Relaxed structures from a DFT study of randomly placed Si atoms on Ta sites in TaSi2 (P6222); 12.2 per 100 lattice sites, or 37% of the Ta sites

They can include metastable forms, forms that only their symmetry keeps from distorting, and reference structures, such as a clean host or a free molecule. Many lattices were held, and may come from another functional. Learned potentials proposed many of the starting structures, and made any amorphous part.

A periodic cell (149 Si and 40 Ta atoms), relaxed in PBEsol with the lattice free:
189
Lattice="-11.9766 4.2196 0.0172 2.3892 4.1457 -13.2659 -7.131 -12.5282 -6.6557" pbc="T T T"
Si -13.321 -4.932 -19.073
Ta -10.725 -6.299 -18.862
Si -8.387 -4.87 -18.869
Ta -6.01 -6.232 -18.796
Si -15.786 -3.767 -18.29
Si -12.195 -5.236 -16.938
Si -9.349 -6.979 -16.763
Si -12.094 -2.603 -16.77
Si -9.14 -3.904 -16.668
Si -2.429 -2.778 -16.607
Si -7.074 -2.644 -16.564
Si -4.784 -1.317 -16.569
Si -14.432 -1.053 -16.589
Ta -7.199 0.048 -16.563
Ta -12.003 0.062 -16.57
Si -7.321 -5.604 -16.488
Ta -4.887 -4.121 -16.518
Si -9.63 -1.181 -16.498
Si -5.117 -6.863 -16.433
Si -14.358 -3.393 -16.432
Si -6.59 -8.858 -15.965
Si -10.865 -7.843 -15.105
Si -10.891 -4.359 -15.08
Si -15.236 -4.834 -14.733
Ta -12.965 -6.194 -14.52
Si -1.188 0.669 -14.468
Si -8.414 4.895 -14.46
Ta -3.64 -6.175 -14.428
Si -3.571 -3.426 -14.357
Ta -1.224 -2.095 -14.437
Si -8.439 -0.595 -14.36
Si -5.956 0.727 -14.36
Si -10.796 0.881 -14.368
Ta -3.609 2.128 -14.408
Ta -8.349 2.197 -14.409
Si -10.877 3.52 -14.413
Si -8.362 -8.845 -14.268
Si -6.105 -4.701 -14.312
Si -8.392 -3.341 -14.282
Ta -5.992 -1.995 -14.334
Si -13.271 -0.628 -14.342
Si -3.638 -0.612 -14.349
Ta -10.845 -1.878 -14.227
Si -7.896 -6.53 -14.141
Si -13.152 -3.408 -14.15
Si -5.448 -7.942 -14.003
Si -10.253 -6.082 -13.499
Si -5.811 2.648 -12.897
Si -5.969 5.22 -12.848
Si -1.114 -0.662 -12.255
Ta -1.094 2.072 -12.321
Si -10.111 2.485 -12.296
Si -10.795 4.958 -12.275
Ta -8.439 6.257 -12.281
Si -10.512 -8.664 -12.245
Si -13.175 -7.612 -12.231
Ta -6.1 -6.186 -12.175
Si -12.543 -5.122 -12.225
Si -3.665 -4.722 -12.206
Si -13.233 0.806 -12.171
Si -8.19 0.757 -12.162
Si -3.355 3.5 -12.173
Si 1.116 3.48 -12.23
Si -7.944 3.662 -12.209
Si -1.135 4.807 -12.177
Si -8.391 -4.757 -12.128
Si -10.724 -3.516 -12.144
Si -6.015 -3.393 -12.148
Si -14.587 -2.743 -12.11
Ta -3.576 -1.994 -12.098
Ta -8.312 -1.872 -12.071
Si -12.467 -1.708 -12.086
Si -5.908 -0.582 -12.138
Si -10.476 -0.246 -12.086
Si -3.371 0.724 -12.105
Si -6.013 -8.896 -11.839
Si -16.187 -6.284 -11.655
Si -8.164 -7.761 -11.527
Si -14.544 -4.776 -10.918
Si -6.479 1.532 -10.674
Si -4.93 4.669 -10.531
Si -9.816 -10.136 -10.187
Si -4.21 2.112 -10.224
Si -11.828 2.605 -10.158
Si -7.275 -3.109 -10.062
Ta -9.546 4.093 -10.138
Si -7.124 5.591 -10.119
Ta -11.947 -8.386 -10.01
Si -14.312 -7.172 -10.001
Si -4.78 -6.853 -10.004
Si -2.41 -3.082 -9.979
Si -12.038 -2.915 -9.952
Si -14.422 -1.393 -9.987
Si -9.752 -1.414 -9.967
Si -2.241 -0.601 -10.03
Ta -12.03 -0.046 -9.972
Si 0.042 1.165 -10.026
Si -9.615 1.363 -9.979
Si -1.847 3.041 -9.952
Si -9.732 -6.838 -9.943
Si -11.863 -5.62 -9.95
Si -7.226 -5.631 -9.882
Ta -9.6 -4.152 -9.852
Ta -4.836 -4.093 -9.904
Si -9.465 6.698 -9.891
Si -4.742 -1.341 -9.839
Si -7.188 -0.618 -9.793
Si -7.137 -8.95 -9.558
Si -17.09 -5.987 -8.969
Si -7.497 2.931 -9.029
Si -15.198 -4.57 -8.634
Si -6.042 -2.493 -8.132
Si -1.178 0.666 -7.904
Si -10.925 3.614 -7.924
Ta -10.749 -10.377 -7.799
Si -15.467 -7.762 -7.809
Si -10.753 -7.63 -7.759
Si -6.108 -7.537 -7.823
Ta -3.648 -6.292 -7.755
Si -13.192 -3.505 -7.757
Ta -1.217 -2.109 -7.847
Si -13.276 -0.686 -7.757
Si -3.487 -0.526 -7.837
Si -10.895 0.615 -7.766
Si -8.359 5.149 -7.846
Si -13.154 -8.964 -7.725
Si -8.56 -8.885 -7.674
Ta -13.202 -6.27 -7.702
Si -6.072 -4.93 -7.734
Si -10.853 -4.824 -7.665
Si -3.48 -3.554 -7.725
Si -8.386 -3.492 -7.683
Ta -10.789 -2.077 -7.727
Si -8.475 -0.668 -7.735
Ta -3.345 2.211 -7.737
Ta -8.45 -6.159 -7.627
Si -5.697 3.609 -7.632
Si -8.759 1.733 -7.44
Si 1.053 2.17 -7.252
Si -6.211 -10.716 -6.969
Si -5.543 1.25 -6.744
Si -5.937 -1.073 -6.273
Si -15.267 -6.096 -5.916
Si -1.203 -0.653 -5.652
Ta -10.756 2.167 -5.674
Si -8.409 3.847 -5.741
Si -15.656 -3.515 -5.56
Ta -13.186 -2.067 -5.56
Si -10.751 -0.63 -5.57
Si -13.216 0.685 -5.617
Ta -1.141 2.116 -5.604
Si -5.986 -8.886 -5.464
Si -13.157 -7.711 -5.472
Si -8.461 -7.641 -5.483
Ta -6.016 -6.241 -5.524
Si -3.556 -4.874 -5.544
Si -13.079 -4.752 -5.525
Si -8.349 -4.793 -5.476
Si -10.849 -3.473 -5.511
Si -6.011 -3.464 -5.55
Ta -3.526 -2.057 -5.536
Ta -8.384 -2.022 -5.496
Si -11.033 4.767 -5.486
Ta -10.854 -6.251 -5.427
Si -3.452 0.742 -5.438
Si -8.51 0.67 -5.3
Si -6.51 2.427 -4.953
Si -6.964 -0.481 -3.784
Ta -4.806 -4.167 -3.359
Si -2.399 -3.085 -3.387
Si -14.4 -1.359 -3.378
Si -9.666 -1.337 -3.403
Si -4.763 -1.344 -3.377
Si -2.29 -0.646 -3.355
Ta -11.993 0.001 -3.388
Si -4.887 1.327 -3.409
Si -11.869 2.719 -3.364
Ta -9.649 4.215 -3.384
Si -7.174 -2.931 -3.322
Si -11.983 -2.769 -3.329
Si -0.111 1.173 -3.283
Si -9.596 1.5 -3.267
Si -7.479 2.808 -2.785
Si -8.178 -0.177 -1.738
Ta -1.26 -2.074 -1.255
Si -3.633 -0.575 -1.209
Si -1.283 0.709 -1.184
Si -10.923 3.554 -1.166
Si -5.929 0.738 -1.147

A periodic cell (149 Si and 40 Ta atoms), relaxed in PBEsol with the lattice free:
189
Lattice="-2.3481 4.0614 13.2694 12.0676 -4.1621 6.7254 7.2193 12.3787 -0.0286" pbc="T T T"
Si 5.417 6.08 0.858
Si 5.687 8.655 1.042
Si 1.575 0.806 1.066
Si 3.306 4.553 1.072
Si 7.649 10.044 1.071
Si 6.248 4.22 2.112
Si 9.387 9.677 2.757
Ta 7.209 8.193 3.113
Si 2.256 2.609 3.243
Si 4.812 6.929 3.164
Si 4.809 9.599 3.236
Si 2.219 5.43 3.283
Si 4.763 -1.295 3.426
Ta 7.109 -0.045 3.445
Si -0.126 1.297 3.356
Si 9.678 6.885 3.394
Ta 2.303 -0.058 3.455
Si 4.684 1.296 3.484
Si 7.47 2.592 3.477
Si 4.303 4.021 3.464
Si 7.063 10.907 3.474
Ta 9.752 4.173 3.617
Si 7.429 5.591 3.629
Si 10.356 10.075 4.898
Ta 3.686 5.957 5.365
Si 5.994 7.478 5.417
Si 8.526 8.314 5.37
Si 3.84 8.715 5.409
Ta 1.141 1.983 5.546
Si 13.282 3.155 5.548
Si 1.307 4.683 5.527
Si 6.084 4.764 5.506
Si 13.616 5.684 5.498
Si 15.578 7.541 5.541
Si 13.312 8.758 5.55
Si 5.953 13.121 5.508
Si 8.462 0.568 5.613
Ta 10.851 1.993 5.638
Si 8.428 3.348 5.636
Si 11.024 7.604 5.589
Ta 8.437 -2.152 5.661
Si 5.958 -0.746 5.671
Si 10.705 -0.702 5.674
Si 3.549 0.804 5.669
Ta 6.032 2.011 5.679
Si 3.517 3.284 5.711
Si 11.257 4.652 5.691
Si 9.098 5.797 5.667
Si 8.373 11.64 5.703
Si 6.161 10.662 5.948
Si 10.935 11.179 6.963
Si 5.931 8.865 7.585
Si 3.535 9.847 7.643
Si 3.597 4.732 7.749
Ta 15.53 6.02 7.703
Ta 1.337 6.112 7.736
Si 3.723 7.335 7.685
Si 8.431 7.392 7.678
Si 13.13 7.378 7.734
Ta 6.004 14.487 7.75
Si 10.208 -2.534 7.834
Si 12.296 -1.369 7.771
Si 8.447 -0.699 7.829
Si 6.097 0.547 7.82
Si 10.808 0.626 7.833
Ta 13.185 1.925 7.801
Ta 8.427 2.007 7.804
Si 1.251 3.413 7.799
Si 15.451 3.357 7.754
Si 6.274 3.536 7.777
Si 13.125 4.657 7.777
Si 8.415 4.787 7.829
Ta 10.803 6.099 7.835
Ta 6.046 6.171 7.785
Si 17.873 7.402 7.795
Si 15.301 8.64 7.783
Si 10.837 8.84 7.794
Ta 13.253 10.2 7.825
Si 8.457 13.196 7.806
Si 4.176 2.198 7.882
Si 10.846 3.353 7.857
Si 8.517 9.951 7.977
Si 6.451 11.846 8.03
Si 10.128 12.235 9.169
Ta 2.485 8.236 9.846
Si 4.824 9.657 9.789
Si 9.517 1.079 9.863
Si 2.417 2.859 9.944
Ta 4.853 4.029 9.92
Ta 7.217 8.241 9.875
Ta 16.773 8.211 9.936
Si 4.833 1.237 10.021
Si 12.062 2.749 10.021
Si 7.241 2.753 10.007
Ta 14.443 4.02 9.996
Ta 9.64 4.051 10.049
Ta -0.044 4.254 10.005
Si 7.238 5.404 10.016
Si 12.086 5.41 10.017
Si 2.554 5.535 10.028
Si 4.787 6.802 10.026
Si 14.375 6.758 10.003
Si 9.582 6.883 9.999
Si 12.065 10.93 10.019
Ta 4.87 12.429 10.016
Si 7.225 13.859 9.98
Si 9.636 -1.433 10.097
Ta 7.202 -0.095 10.067
Ta 12.001 -0.059 10.1
Ta 12.004 8.171 10.051
Si 9.624 9.453 10.09
Si 14.42 9.467 10.089
Si 7.052 10.843 10.309
Si 8.916 11.993 11.195
Si 10.489 1.92 11.732
Si 1.237 7.441 11.953
Si 1.501 4.726 12.065
Si 3.713 8.743 12.068
Si 3.539 11.63 12.092
Ta 6 2.028 12.179
Ta 1.269 2.119 12.154
Si 8.263 3.415 12.247
Si 3.629 3.509 12.21
Si 6.057 4.803 12.173
Si 10.887 4.995 12.161
Si 12.922 6.572 12.182
Si 15.848 7.18 12.242
Si 6.064 7.525 12.164
Si 13.14 9.183 12.238
Si 5.615 10.468 12.18
Si 13.132 11.697 12.229
Si 10.819 13.073 12.232
Si 6.152 13.241 12.236
Si 10.808 -0.727 12.27
Si 8.334 0.694 12.327
Si -1.108 3.44 12.325
Si 13.511 3.424 12.291
Ta 8.462 6.117 12.269
Si 10.614 7.658 12.276
Si 8.302 8.912 12.267
Ta 10.745 10.328 12.259
Ta 15.624 10.313 12.289
Si 11.3 3.093 13.574
Si 4.73 6.601 13.934
Si 1.279 6.143 14.008
Si 8.466 13.032 14.227
Si 8.877 10.675 14.292
Si 6.256 11.545 14.257
Si 11.03 0.666 14.368
Si 13.378 4.724 14.36
Si 6.879 5.758 14.381
Si 15.901 8.538 14.369
Si 6.645 9.083 14.371
Si 11.157 11.824 14.382
Si 8.738 -0.493 14.477
Si 6.122 0.886 14.497
Ta 3.7 2.123 14.46
Si 9.054 2.98 14.484
Si 1.168 3.2 14.526
Si 6.12 3.42 14.461
Si 3.332 4.785 14.452
Si 9.76 5.35 14.49
Si 11.81 6.534 14.487
Si 8.671 7.648 14.541
Si 13.525 8.421 14.464
Si 10.737 8.909 14.483
Si 13.747 10.817 14.514
Si 9.541 1.304 16.323
Si 12.064 2.827 16.458
Ta 9.697 12.362 16.525
Si 7.265 2.668 16.602
Si 14.57 6.811 16.634
Si 14.503 9.503 16.621
Si 12.05 10.923 16.62
Ta 14.5 12.303 16.64
Si 7.256 5.338 16.701
Si 12.05 5.327 16.734
Si 9.718 6.729 16.662
Ta 12.094 8.133 16.655
Si 9.679 9.686 16.672
Si 16.933 11.033 16.734
Si 12.073 13.636 16.66
Ta 9.669 4.004 16.797
Si 10.665 1.923 18.421
Si 13.473 8.648 18.798
Si 8.519 0.535 18.907
Ta 13.359 5.978 18.879
Ta 15.68 10.169 18.875
Si 11.034 4.445 18.989

A periodic cell (149 Si and 40 Ta atoms), relaxed in PBEsol with the lattice free:
189
Lattice="-2.3548 4.0423 13.2639 12.0467 -4.1744 6.7226 7.214 12.3932 -0.0554" pbc="T T T"
Si 3.56 4.591 1.026
Si 5.678 8.758 0.99
Si 1.564 0.806 1.086
Si 7.66 10.096 1.073
Si 5.888 4.187 2.009
Si 9.385 9.635 2.76
Ta 7.174 8.17 3.059
Si 2.348 5.268 3.226
Si 4.789 6.91 3.174
Si 4.785 9.593 3.21
Si -0.127 1.284 3.335
Si 2.304 2.592 3.279
Si 4.737 -1.37 3.44
Ta 7.082 -0.048 3.433
Si 7.471 2.623 3.415
Si 7.364 5.493 3.431
Si 9.64 6.864 3.382
Ta 2.27 -0.098 3.464
Si 4.644 1.171 3.472
Si 7.028 10.892 3.485
Ta 9.728 4.16 3.581
Si 4.573 3.709 3.911
Si 10.294 10.073 4.913
Si 8.479 8.259 5.333
Ta 3.684 5.927 5.364
Si 5.96 7.49 5.4
Si 3.815 8.702 5.399
Ta 1.091 1.97 5.546
Si 13.276 3.158 5.542
Si 1.29 4.712 5.486
Si 6.183 4.833 5.49
Si 13.586 5.69 5.481
Si 15.547 7.558 5.507
Si 13.273 8.768 5.51
Si 5.921 13.122 5.461
Ta 8.409 -2.15 5.646
Si 8.435 0.571 5.597
Ta 5.994 2.025 5.618
Ta 10.844 1.991 5.619
Si 8.405 3.34 5.616
Si 9.048 5.774 5.626
Si 10.997 7.596 5.557
Si 5.936 -0.756 5.661
Si 10.685 -0.703 5.664
Si 3.51 0.774 5.659
Si 11.228 4.641 5.667
Si 8.349 11.656 5.702
Si 3.349 3.23 5.901
Si 6.155 10.657 5.949
Si 10.894 11.206 6.97
Si 5.913 8.852 7.573
Si 3.519 9.851 7.644
Si 12.271 -1.375 7.744
Si 15.486 3.343 7.736
Si 13.114 4.64 7.748
Ta 15.496 6.031 7.67
Ta 1.323 6.113 7.727
Si 3.705 7.333 7.669
Si 8.406 7.378 7.668
Si 13.097 7.38 7.697
Si 15.266 8.649 7.743
Ta 5.98 14.505 7.701
Si 10.177 -2.529 7.837
Si 8.421 -0.699 7.811
Si 6.069 0.544 7.8
Si 10.808 0.636 7.819
Ta 13.219 1.914 7.808
Ta 8.408 2.001 7.786
Si 10.857 3.338 7.847
Si 1.202 3.438 7.779
Si 6.243 3.522 7.751
Si 3.585 4.763 7.786
Si 8.395 4.772 7.824
Ta 10.775 6.088 7.802
Ta 6.025 6.158 7.774
Si 17.851 7.422 7.768
Si 10.803 8.836 7.766
Ta 13.214 10.207 7.787
Si 8.454 13.241 7.79
Si 4.18 2.156 7.932
Si 8.487 9.923 7.961
Si 6.471 11.867 7.998
Si 10.109 12.248 9.151
Si 9.496 1.065 9.838
Ta 2.481 8.235 9.846
Si 4.83 9.659 9.773
Si 2.386 2.852 9.915
Ta 4.832 4.006 9.911
Ta 7.184 8.213 9.874
Ta 16.728 8.203 9.899
Si 7.201 13.877 9.939
Si 4.834 1.2 10.042
Si 7.228 2.743 9.995
Si 12.079 2.715 10.015
Ta 9.626 4.031 10.029
Ta 14.429 4.002 9.957
Ta -0.055 4.258 9.995
Si 7.215 5.387 10.008
Si 12.067 5.394 9.98
Si 2.53 5.54 10.039
Si 14.338 6.747 9.97
Si 4.767 6.788 10.035
Si 9.555 6.862 9.975
Ta 11.973 8.16 10.021
Si 12.044 10.925 9.989
Ta 4.868 12.442 9.97
Si 9.612 -1.448 10.086
Ta 7.184 -0.113 10.05
Ta 11.985 -0.076 10.08
Si 9.59 9.433 10.071
Si 14.383 9.462 10.052
Si 7.064 10.829 10.233
Si 8.895 11.988 11.168
Si 10.476 1.908 11.701
Si 1.216 7.446 11.947
Si 3.783 8.863 12.028
Si 3.515 11.691 12.02
Ta 1.252 2.104 12.142
Si 1.475 4.718 12.072
Si 10.872 4.996 12.131
Si 5.629 10.608 12.116
Ta 5.984 2.021 12.177
Si 8.249 3.407 12.247
Si 13.498 3.381 12.248
Si 3.6 3.482 12.193
Si 6.033 4.804 12.16
Si 12.905 6.568 12.158
Si 15.835 7.144 12.203
Si 5.964 7.517 12.211
Si 10.59 7.648 12.242
Si 8.262 8.883 12.24
Si 13.115 9.178 12.207
Ta 10.725 10.318 12.222
Si 13.115 11.696 12.188
Si 10.8 13.064 12.199
Si 6.112 13.295 12.198
Si 10.772 -0.732 12.254
Si 8.314 0.684 12.311
Si -1.126 3.456 12.315
Ta 8.437 6.106 12.254
Ta 15.589 10.323 12.25
Si 11.284 3.089 13.533
Si 1.252 6.13 14.02
Si 4.734 6.545 14.091
Si 3.287 10.312 14.119
Si 6.252 11.602 14.217
Si 8.416 12.988 14.171
Si 15.888 8.522 14.309
Si 6.752 9.169 14.337
Si 8.919 10.642 14.277
Si 11.165 11.813 14.344
Si 10.971 0.681 14.361
Ta 3.674 2.092 14.449
Si 6.083 3.412 14.446
Si 3.292 4.737 14.42
Si 13.35 4.681 14.351
Si 6.915 5.725 14.376
Si 13.514 8.397 14.423
Si 10.741 8.878 14.441
Si 8.701 -0.504 14.467
Si 6.118 0.881 14.491
Si 9.074 2.902 14.473
Si 1.118 3.131 14.533
Si 9.745 5.301 14.459
Si 11.792 6.502 14.459
Si 8.677 7.619 14.52
Si 13.707 10.809 14.482
Si 9.522 1.284 16.367
Si 12.035 2.823 16.433
Ta 9.662 12.32 16.472
Si 7.24 2.645 16.576
Si 9.706 6.711 16.641
Si 14.545 6.81 16.573
Ta 12.073 8.119 16.619
Si 14.473 9.505 16.583
Si 12.025 10.902 16.588
Ta 14.471 12.306 16.606
Si 12.04 13.618 16.617
Si 7.233 5.303 16.698
Si 12.029 5.318 16.718
Si 9.673 9.643 16.653
Si 16.899 11.039 16.681
Ta 9.644 3.99 16.781
Si 10.682 1.938 18.421
Ta 13.366 5.971 18.841
Si 13.432 8.649 18.765
Ta 15.64 10.199 18.825
Si 8.491 0.537 18.897
Si 11.005 4.453 18.971

A periodic cell (149 Si and 40 Ta atoms), relaxed in PBEsol with the lattice free:
189
Lattice="-4.8627 0.0964 13.2559 12.0419 -4.16 6.5552 7.1983 12.4905 0.0562" pbc="T T T"
Si 3.675 5.029 0.779
Si 0.947 0.563 1.186
Ta 5.998 6.213 1.238
Si 5.977 8.989 1.193
Ta 8.433 10.426 1.204
Si 3.234 1.733 1.413
Si 5.362 4.2 2.932
Si 4.907 -1.278 3.319
Ta 2.438 0.017 3.301
Ta 7.271 0.079 3.334
Si 4.848 1.306 3.322
Si 7.286 2.753 3.263
Ta 9.585 4.17 3.345
Si 7.332 5.639 3.31
Si 9.679 7.054 3.3
Si 7.123 11.193 3.292
Si 4.854 7.152 3.401
Ta 7.265 8.376 3.374
Si 4.872 9.744 3.366
Si 9.674 9.677 3.368
Si 2.14 2.635 3.635
Si 2.174 5.709 3.592
Si 0.126 1.25 3.73
Si 3.795 3.994 4.614
Ta 8.539 -2.163 5.349
Si 10.271 2.516 5.425
Si 15.511 7.59 5.437
Si 8.067 3.681 5.495
Si 10.82 5.011 5.46
Ta 13.194 6.214 5.483
Ta 8.449 6.288 5.484
Si 10.82 7.674 5.502
Si 13.363 8.96 5.5
Si 6.171 -0.904 5.563
Si 8.966 0.385 5.617
Si -1.157 0.66 5.64
Si 6.757 1.566 5.561
Si 12.838 3.572 5.604
Si 5.982 4.948 5.622
Ta 3.75 6.396 5.602
Si 6.064 7.706 5.586
Si 3.853 9.007 5.598
Si 8.531 9.034 5.573
Ta 6.069 10.434 5.631
Ta 10.947 10.392 5.566
Si 8.424 11.562 5.558
Si 3.069 0.62 5.729
Si 0.989 3.258 5.715
Si 4.611 2.357 6.063
Si 10.913 -1.121 6.172
Si 1.73 5.259 6.662
Si 18.136 7.03 6.785
Si 16.319 8.781 7.467
Si 10.948 0.882 7.611
Ta 8.484 2.161 7.575
Si 7.659 -1.468 7.725
Si 1.403 0.441 7.703
Si 6.126 0.553 7.716
Ta 13.315 2.073 7.741
Si 10.938 3.502 7.677
Si 8.52 4.855 7.709
Ta 10.864 6.262 7.715
Ta 15.646 6.257 7.737
Si 8.507 7.617 7.701
Si 13.297 7.566 7.668
Si 10.49 8.941 7.692
Si 12.669 10.002 7.733
Si 13.594 -0.587 7.812
Si 3.854 -0.486 7.775
Si 15.726 3.514 7.755
Si 13.232 4.892 7.769
Ta 6.147 6.35 7.831
Si 3.628 7.758 7.816
Ta 3.53 10.444 7.822
Si 7.946 10.424 7.836
Si 5.958 11.855 7.813
Si 0.322 2.642 7.906
Si 5.883 8.985 7.871
Si 3.842 5.129 8.02
Si 6.311 3.728 8.165
Si 11.041 -2.133 8.351
Si 4.152 2.717 8.364
Si 0.666 6.386 8.419
Si 9.655 1.234 9.697
Si 12.151 3.076 9.846
Ta 12.032 8.401 9.758
Si 9.656 9.938 9.838
Si 7.261 -2.782 9.897
Si 4.885 -1.397 9.925
Ta 7.338 -0.021 9.911
Ta 12.012 0.001 9.918
Ta -2.406 0.146 9.913
Si 2.341 2.957 9.898
Ta 9.736 4.097 9.947
Si 14.418 7.083 9.882
Si 7.378 7.696 9.886
Si 2.558 8.933 9.942
Si 9.623 -1.294 10.041
Si -0.073 1.448 10.027
Ta 0.011 4.205 10
Ta 14.501 4.293 10.003
Si 2.504 5.461 9.999
Si 12.104 5.663 10.036
Si 9.711 6.786 10.027
Si 4.688 7.024 9.97
Ta 16.827 8.384 9.983
Si 4.953 9.771 9.994
Si 7.214 11.327 10.004
Ta 2.5 0.045 10.097
Si 5.017 1.233 10.098
Si 7.24 5.219 10.055
Si 7.475 2.648 10.156
Si 11.334 1.943 11.751
Si 10.535 8.506 11.825
Si 8.112 9.135 11.903
Si 5.97 -0.665 12.047
Si 3.409 3.795 12.004
Si 5.709 5.067 11.964
Ta 1.28 2.154 12.109
Si 5.539 2.679 12.072
Si 13.65 6.076 12.143
Si 5.684 7.992 12.075
Si 13.156 9.062 12.094
Ta 8.458 -2.089 12.197
Si 3.036 -1.61 12.188
Si 10.623 -0.462 12.222
Si 0.937 -0.444 12.177
Si 3.755 0.777 12.196
Si 13.374 3.347 12.202
Si 1.098 5.11 12.161
Ta 3.506 6.419 12.248
Si 15.641 7.728 12.159
Si 1.21 7.803 12.218
Si 3.455 9.142 12.239
Ta 5.939 10.611 12.227
Si 3.576 11.943 12.232
Si 8.19 0.651 12.3
Si -1.2 0.913 12.28
Si 9.212 2.98 12.275
Si -1.112 3.447 12.27
Si 9.785 5.38 12.264
Si 7.756 6.612 12.339
Si 10.741 6.957 13.797
Si 6.005 0.801 14.061
Si 1.411 3.604 14.15
Si 8.088 -3.607 14.308
Si 10.157 -2.335 14.294
Ta 6.001 -2.018 14.297
Si 1.185 0.802 14.349
Ta 3.679 2.214 14.303
Si 10.628 3.46 14.306
Si 6.04 3.579 14.326
Si 13.269 4.694 14.282
Si 8.258 4.813 14.326
Ta 5.981 6.366 14.299
Si 13.168 7.67 14.272
Si 8.435 7.838 14.331
Si -1.17 -0.645 14.415
Si 3.656 -0.556 14.368
Si 10.698 0.803 14.369
Si 3.539 4.948 14.365
Si 3.623 7.798 14.432
Si 5.916 9.112 14.39
Si 10.796 9.383 14.363
Ta 8.368 10.524 14.356
Si 8.263 -0.608 14.597
Ta 8.329 2.059 14.56
Si 11.495 5.645 15.673
Si 7.268 -2.604 16.507
Si 4.828 -1.296 16.472
Si 7.029 0.662 16.535
Si 7.159 5.641 16.506
Si 9.581 6.977 16.519
Ta 11.971 8.339 16.503
Si 9.606 9.71 16.527
Si 9.679 -1.279 16.627
Si 4.763 1.484 16.572
Si 7.096 3.081 16.593
Ta 9.489 4.199 16.64
Si 14.433 7.313 16.564
Ta 7.215 8.421 16.559
Si 9.685 1.333 16.675
Si 11.739 2.745 17.115
Si 12.757 6.132 17.919
Si 6.062 -3.342 18.606
Si 8.08 0.579 18.711
Ta 8.469 -2.02 18.823
Si 10.009 2.47 18.839
Si 10.746 4.939 18.8
